Relaxed structures: P-3m1 SrMg2As2(0001) on R-3m YOF(0001)

3 cells of SrMg2As2(0001) on 4 of YOF(0001), with [01-10] along [1-210]; the film is strained by −0.7% and −0.7% in the plane and +0.4% along its normal. The learned potential PET-MAD placed the film on the substrate, for up to three pairs of terminations. DFT then relaxed up to 6 Å on each side of the interface, with the rest of the substrate held and the rest of the film rigid, and the same atoms of each slab alone.

The interface (18 As, 24 F, 18 Mg, 24 O, 9 Sr and 24 Y atoms), relaxed in r2SCAN+rVV10:
117
Lattice="7.5721 0 0 -3.786 6.5576 0 0 0 53.76" pbc="T T F"
F 1.896 1.097 6.968
F 5.682 1.097 6.968
F 0.003 4.375 6.968
F 3.789 4.375 6.968
Y 0 2.186 8.03
Y 3.786 2.186 8.03
Y -1.893 5.464 8.03
Y 1.893 5.464 8.03
O 0.001 0 8.601
O 3.788 0 8.601
O -1.891 3.279 8.601
O 1.895 3.279 8.601
O 0 2.186 10.286
O 3.787 2.186 10.286
O -1.893 5.465 10.286
O 1.894 5.465 10.286
Y -0.001 0.001 10.848
Y 3.785 0.001 10.848
Y -1.894 3.279 10.848
Y 1.892 3.279 10.848
F 1.893 1.093 11.908
F 5.679 1.093 11.908
F 0 4.372 11.908
F 3.786 4.372 11.908
F 0 0 13.264
F 3.786 0 13.264
F -1.893 3.279 13.264
F 1.893 3.279 13.264
Y 1.893 1.093 14.311
Y 5.679 1.093 14.311
Y 0 4.372 14.311
Y 3.786 4.372 14.311
O 0 2.186 14.866
O 3.786 2.186 14.866
O -1.893 5.465 14.866
O 1.893 5.465 14.866
O 1.893 1.093 16.583
O 5.679 1.093 16.583
O 0 4.372 16.583
O 3.786 4.372 16.583
Y 0 2.186 17.139
Y 3.786 2.186 17.139
Y -1.893 5.465 17.139
Y 1.893 5.465 17.139
F 0 0 18.185
F 3.786 0 18.185
F -1.893 3.279 18.185
F 1.893 3.279 18.185
F 0.005 2.175 19.55
F 1.9 5.476 19.55
F 3.786 2.186 19.552
F -1.906 5.466 19.55
Y 0 0.001 20.626
Y -1.896 3.301 20.589
Y 1.875 3.268 20.588
Y 0.019 6.55 20.588
O -0.001 4.373 21.134
O 1.905 1.067 21.169
O 5.697 1.119 21.17
O 3.755 4.376 21.17
O 1.824 3.245 22.83
O -1.892 3.357 22.829
O 0.064 6.519 22.827
O 0.001 0.001 22.942
Y 1.937 1.105 23.421
Y 5.648 1.126 23.424
Y 3.771 4.33 23.424
Y -0.001 4.374 23.434
F 3.785 2.187 24.3
F -0.405 2.302 24.645
F 1.993 5.069 24.64
F -1.59 5.762 24.646
Mg -1.134 2.245 26.617
Mg 2.412 4.472 26.618
Mg -1.287 6.429 26.618
As 5.025 0.113 27.265
As 1.358 2.163 27.266
As 4.965 4.313 27.263
Sr -0.004 0.011 29.26
Sr 3.783 2.197 29.283
Sr -0.003 4.383 29.276
As 2.519 0.006 31.216
As -1.26 2.199 31.216
As 2.516 4.388 31.216
Mg 5.044 0.012 32.03
Mg 1.258 2.198 32.03
Mg -2.528 4.384 32.03
Mg 2.519 0.011 33.93
Mg -1.267 2.197 33.93
Mg 2.519 4.383 33.93
As 5.044 0.012 34.742
As 1.258 2.198 34.742
As -2.528 4.384 34.742
Sr -0.004 0.012 36.692
Sr 3.782 2.198 36.692
Sr -0.004 4.384 36.692
As 2.521 0.013 38.639
As -1.265 2.199 38.639
As 2.521 4.385 38.639
Mg 5.044 0.012 39.45
Mg 1.258 2.198 39.45
Mg -2.528 4.384 39.45
Mg 2.519 0.011 41.35
Mg -1.267 2.197 41.35
Mg 2.519 4.383 41.35
As 5.044 0.012 42.162
As 1.258 2.198 42.162
As -2.528 4.384 42.162
Sr -0.004 0.015 44.091
Sr 3.782 2.201 44.091
Sr -0.004 4.386 44.091
As 2.515 0.012 46.107
As 6.301 2.198 46.107
As 2.515 4.384 46.107
Mg 5.038 0.013 46.709
Mg 1.252 2.199 46.709
Mg 5.038 4.384 46.709

The strained slab of P-3m1 SrMg2As2(0001) alone (18 As, 18 Mg and 9 Sr atoms), relaxed in r2SCAN+rVV10:
45
Lattice="7.5721 0 0 -3.786 6.5576 0 0 0 33.6" pbc="T T F"
Mg 2.51 0.033 6.782
Mg -1.276 2.219 6.782
Mg 2.51 4.405 6.782
As 5.034 0.031 7.387
As 1.248 2.217 7.388
As -2.538 4.403 7.388
Sr -0.014 0.031 9.399
Sr 3.772 2.216 9.397
Sr -0.014 4.403 9.4
As 2.51 0.032 11.325
As -1.276 2.217 11.325
As 2.51 4.403 11.325
Mg 5.034 0.032 12.139
Mg 1.248 2.218 12.139
Mg -2.538 4.404 12.139
Mg 2.509 0.032 14.039
Mg -1.277 2.217 14.039
Mg 2.509 4.403 14.039
As 5.034 0.032 14.851
As 1.248 2.218 14.851
As -2.538 4.404 14.851
Sr -0.014 0.032 16.801
Sr 3.772 2.218 16.801
Sr -0.014 4.404 16.801
As 2.511 0.033 18.749
As -1.275 2.219 18.749
As 2.511 4.405 18.749
Mg 5.034 0.032 19.559
Mg 1.248 2.218 19.559
Mg -2.538 4.404 19.559
Mg 2.509 0.032 21.459
Mg -1.277 2.217 21.459
Mg 2.509 4.403 21.459
As 5.034 0.032 22.271
As 1.248 2.218 22.271
As -2.538 4.404 22.271
Sr -0.014 0.035 24.2
Sr 3.772 2.221 24.2
Sr -0.014 4.407 24.2
As 2.505 0.032 26.216
As -1.281 2.218 26.216
As 2.505 4.404 26.216
Mg 5.028 0.033 26.818
Mg 1.242 2.219 26.818
Mg 5.028 4.404 26.818
